Relaxed structures from a DFT study of interstitial O in amorphous In-Ga-Zn oxide (In:Ga:Zn = 1:4:1)

They can include metastable forms and reference structures, such as a clean host or a free molecule. Learned potentials proposed many of the starting structures, and made any amorphous part.

A periodic cell (Ga48In12O103Zn12, charge -2), relaxed in r2SCAN:
175
Lattice="12.8 0 0 0 12.8 0 0 0 12.8" pbc="T T T"
O 7.598 4.636 0.176
O 11.093 10.758 0.245
O 5.509 0.116 0.322
Zn 11.949 5.686 0.324
O 2.709 5.856 0.316
O 8.482 9.934 0.342
O 0.027 3.918 0.396
Ga 5.273 2.021 0.471
O 5.159 4.024 0.547
Ga 1.829 10.683 0.453
O 11.824 1.23 0.589
O 9.642 2.974 0.603
In 7.03 11.465 0.601
Zn 1.721 7.589 0.783
Ga 2.661 0.85 1.113
Zn 8.675 1.414 1.265
O 10.305 5.592 1.257
O 10.797 8.388 1.316
Ga 4.338 8.861 1.326
Zn 1.439 4.655 1.411
O 7.879 6.938 1.466
O 2.557 9.194 1.595
Ga 9.846 10.035 1.61
O 2.841 11.896 1.614
O 6.789 2.172 1.677
O 5.76 10.005 1.736
In 4.215 5.418 1.805
O 0.391 6.489 1.804
Ga 6.944 4.069 1.883
O 4.066 1.75 1.981
O 1.453 1.88 2.106
Ga 10.016 3.991 2.092
Ga 9.588 7.181 2.095
O 4.948 7.3 2.059
Ga 12.437 1.774 2.24
O 0.399 11.192 2.339
Zn 6.753 8.03 2.523
O 7.17 12.122 2.618
O 2.614 4.457 2.949
O 8.794 8.898 2.929
O 10.069 11.356 2.906
O 11.502 3.247 2.99
O 8.442 4.125 3.047
O 9.29 1.262 3.121
O 5.659 4.609 3.146
In 5.666 1.003 3.212
Ga 1.985 11.519 3.195
Ga 12.384 7.011 3.389
Ga 6.097 10.683 3.54
Ga 11.796 11.487 3.47
O 12.054 0.639 3.681
O 10.535 6.661 3.706
In 2.636 2.406 3.906
O 0.096 8.662 3.958
O 4.915 12.017 4.015
Ga 8.428 12.559 3.986
O 6.14 8.899 4.15
O 2.751 10.274 4.296
O 2.139 0.181 4.444
Ga 10.578 1.384 4.459
Zn 8.182 2.903 4.529
Zn 12.373 4.102 4.505
O 3.136 7.397 4.524
Zn 2.318 5.646 4.557
Ga 1.873 8.709 4.588
O 7.167 1.202 4.697
O 4.614 2.354 4.691
O 0.351 5.874 4.688
Ga 8.766 9.46 4.67
Ga 5.191 4.292 4.919
O 7.652 10.984 4.865
O 0.987 2.921 5.115
O 12.581 11.183 5.116
O 10.425 9.869 5.282
O 9.689 0.061 5.487
O 10.029 2.804 5.451
Ga 9.879 6.739 5.451
O 5.884 6 5.639
In 5.007 7.924 5.585
O 3.499 4.576 5.731
O 8.44 7.864 5.669
In 3.724 11.604 5.672
Ga 0.803 12.581 5.736
Ga 12.135 9.328 5.801
O 6.716 3.587 5.908
O 9.079 5.217 6.161
O 11.36 7.39 6.334
O 1.072 8.755 6.289
O 5.277 10.333 6.364
In 5.917 1.653 6.504
O 11.951 4.383 6.562
Ga 7.251 5.261 6.613
O 12.796 0.946 6.846
Ga 12.623 6.134 6.843
O 1.928 11.602 6.822
Ga 0.358 2.775 6.906
Zn 10.234 11.011 6.941
Ga 6.933 11.135 6.854
O 4.395 0.326 6.979
Ga 9.039 0.753 7.147
Ga 10.076 3.79 7.053
O 7.301 0.129 7.183
O 1.647 6.205 7.227
O 3.704 8.401 7.202
O 8.455 10.136 7.284
Ga 2.951 4.847 7.474
Ga 8.001 8.379 7.459
O 6.225 8.064 7.633
O 11.773 9.96 7.64
Ga 2.014 7.984 7.671
O 8.754 2.481 7.819
O 1.802 3.402 7.941
O 10.216 12.573 8.133
Ga 4.861 9.578 8.174
O 11.772 2.576 8.389
O 7.262 5.53 8.425
Ga 1.541 10.835 8.431
O 5.776 2.404 8.638
O 9.178 7.545 8.594
O 6.218 10.836 8.635
O 10.188 4.797 8.668
O 12.373 6.845 8.714
Ga 3.906 12.652 8.664
O 4.016 5.497 8.755
In 11.056 8.444 8.799
O 3.436 10.891 8.827
Zn 5.59 6.592 8.934
In 11.958 0.52 8.958
O 1.472 9.096 9.072
Ga 7.523 2.37 9.303
O 2.913 1.267 9.409
Ga 8.821 5.855 9.38
O 0.709 12.061 9.488
Ga 11.534 3.951 9.578
Ga 1.69 3.008 9.79
O 4.706 8.556 9.777
O 7.861 0.683 10.006
Ga 6.768 11.878 10.002
Ga 4.492 2.142 10.08
O 0.429 4.535 10.061
O 5.067 0.091 10.157
Ga 0.479 6.383 10.258
O 2.194 6.956 10.48
O 8.488 11.098 10.457
O 3.235 3.535 10.628
O 7.889 3.63 10.575
O 10.474 9.018 10.747
O 0.5 1.905 10.752
In 2.786 8.997 10.809
Zn 1.68 0.216 10.951
O 11.008 0.176 10.96
In 3.584 5.553 11.049
O 5.656 5.784 10.995
Ga 9.202 12.715 11.065
O 10.817 3.395 11.159
O 9.167 5.862 11.183
O 7.432 8.257 11.194
Ga 5.749 8.988 11.249
Ga 8.802 9.534 11.348
O 5.677 2.439 11.469
O 5.986 10.844 11.523
Ga 6.3 4.198 11.678
O 12.273 6.873 11.695
O 3.09 10.886 11.765
Ga 4.413 12.174 11.835
Ga 9.184 4.073 11.926
Ga 12.182 2.581 12.124
O 3.163 0.897 12.156
O 4.369 8.428 12.318
In 11.823 8.86 12.334
O 1.091 9.121 12.314
Zn 7.809 6.686 12.377
O 0.823 12.097 12.477
Ga 11.834 12.324 12.547
O 8.594 0.022 12.791

A periodic cell (Ga48In12O103Zn12, charge -2), relaxed in HSE06:
175
Lattice="12.8 0 0 0 12.8 0 0 0 12.8" pbc="T T T"
O 7.604 4.633 0.169
O 11.096 10.766 0.24
O 5.506 0.106 0.314
Zn 11.95 5.699 0.339
O 2.731 5.855 0.32
O 8.484 9.962 0.349
O 0.034 3.932 0.399
Ga 1.85 10.681 0.433
Ga 5.278 2.007 0.474
O 11.846 1.232 0.58
O 9.641 2.976 0.595
O 5.189 4.024 0.576
In 7.025 11.471 0.608
Zn 1.725 7.594 0.784
Ga 2.665 0.845 1.114
Zn 8.665 1.42 1.259
O 10.309 5.598 1.273
O 10.789 8.4 1.307
Ga 4.349 8.856 1.318
Zn 1.45 4.678 1.407
O 7.892 6.951 1.461
O 2.574 9.2 1.573
Ga 9.85 10.043 1.61
O 2.823 11.895 1.613
O 6.78 2.161 1.683
O 5.766 9.998 1.74
In 4.224 5.415 1.808
O 0.396 6.504 1.812
Ga 6.927 4.059 1.872
O 4.072 1.739 1.97
O 4.946 7.294 2.05
O 1.456 1.868 2.115
Ga 10.01 3.991 2.083
Ga 9.593 7.192 2.097
Ga 12.438 1.77 2.239
O 0.387 11.192 2.364
Zn 6.751 8.03 2.523
O 7.152 12.124 2.62
O 2.626 4.455 2.946
O 8.793 8.897 2.932
O 10.072 11.344 2.916
O 11.498 3.242 2.98
O 8.432 4.11 3.025
O 9.269 1.255 3.119
In 5.648 0.998 3.215
O 5.66 4.615 3.153
Ga 1.976 11.52 3.195
Ga 12.39 7.004 3.403
Ga 6.09 10.678 3.542
Ga 11.791 11.49 3.49
O 12.033 0.644 3.676
O 10.537 6.675 3.706
In 2.622 2.405 3.909
O 0.1 8.648 3.98
O 4.91 12.013 4.014
Ga 8.403 12.564 3.988
O 6.115 8.898 4.155
O 2.74 10.283 4.3
O 2.128 0.178 4.444
Ga 10.558 1.384 4.445
Zn 8.172 2.9 4.514
Zn 12.369 4.083 4.513
O 3.126 7.404 4.539
Zn 2.314 5.647 4.551
Ga 1.871 8.721 4.605
O 7.142 1.208 4.689
O 4.592 2.361 4.679
O 0.347 5.851 4.678
Ga 8.773 9.466 4.665
Ga 5.18 4.291 4.916
O 7.648 10.979 4.855
O 0.991 2.916 5.124
O 12.56 11.189 5.14
O 10.426 9.857 5.286
O 10.029 2.812 5.435
Ga 9.88 6.746 5.446
O 9.666 0.077 5.476
O 5.88 5.998 5.641
In 5.001 7.913 5.582
O 3.499 4.59 5.739
O 8.447 7.87 5.666
In 3.727 11.606 5.67
Ga 0.81 12.567 5.745
Ga 12.129 9.316 5.816
O 6.701 3.584 5.906
O 9.073 5.224 6.155
O 11.367 7.368 6.327
O 1.073 8.772 6.301
O 5.276 10.353 6.372
In 5.917 1.654 6.496
O 11.952 4.37 6.583
Ga 7.245 5.255 6.604
O 1.944 11.594 6.82
O 0.015 0.939 6.852
Ga 0.367 2.763 6.917
Ga 12.61 6.123 6.875
Ga 6.929 11.14 6.855
O 4.401 0.337 6.964
Ga 10.064 3.797 7.034
Zn 10.227 10.988 6.951
Ga 9.036 0.747 7.142
O 7.299 0.134 7.166
O 1.633 6.219 7.241
O 3.714 8.407 7.193
O 8.442 10.133 7.272
Ga 7.999 8.378 7.449
Ga 2.938 4.86 7.473
O 6.227 8.063 7.631
Ga 2.024 7.997 7.663
O 11.739 9.921 7.653
O 8.762 2.473 7.812
O 1.801 3.413 7.948
O 10.224 12.571 8.111
Ga 4.869 9.584 8.171
O 11.807 2.549 8.412
O 7.268 5.527 8.413
Ga 1.589 10.853 8.445
O 5.782 2.396 8.637
O 9.175 7.542 8.586
O 6.231 10.837 8.636
O 10.185 4.774 8.661
O 3.999 5.516 8.75
O 12.359 6.853 8.734
Ga 3.937 12.674 8.656
In 11.04 8.436 8.831
O 3.466 10.919 8.817
In 11.956 0.498 8.942
Zn 5.589 6.583 8.921
O 1.516 9.111 9.071
Ga 7.527 2.354 9.296
O 2.935 1.276 9.404
Ga 8.827 5.85 9.36
O 0.719 12.073 9.473
Ga 11.531 3.929 9.575
Ga 1.684 3.026 9.794
O 4.708 8.573 9.778
O 7.874 0.672 9.994
Ga 6.777 11.872 10.006
Ga 4.49 2.157 10.075
O 0.414 4.544 10.054
O 5.083 0.091 10.156
Ga 0.469 6.386 10.272
O 2.184 6.952 10.504
O 8.496 11.095 10.462
O 3.233 3.551 10.616
O 7.878 3.598 10.583
O 0.525 1.928 10.778
In 2.796 8.983 10.818
O 10.469 9.01 10.767
Zn 1.673 0.232 10.952
O 11.009 0.165 10.952
In 3.58 5.556 11.042
O 5.638 5.76 10.99
Ga 9.204 12.71 11.069
O 10.824 3.393 11.162
O 9.157 5.839 11.161
O 7.436 8.267 11.213
Ga 5.756 8.997 11.244
Ga 8.8 9.542 11.365
O 5.648 2.45 11.48
O 5.998 10.846 11.524
Ga 6.301 4.194 11.685
O 12.273 6.888 11.707
O 3.105 10.875 11.754
Ga 4.416 12.176 11.821
Ga 9.178 4.056 11.912
Ga 12.195 2.598 12.131
O 3.161 0.884 12.158
O 4.382 8.432 12.311
In 11.827 8.872 12.343
O 1.09 9.123 12.31
Zn 7.83 6.681 12.376
O 0.825 12.079 12.466
Ga 11.843 12.326 12.538
O 8.575 0.029 12.781
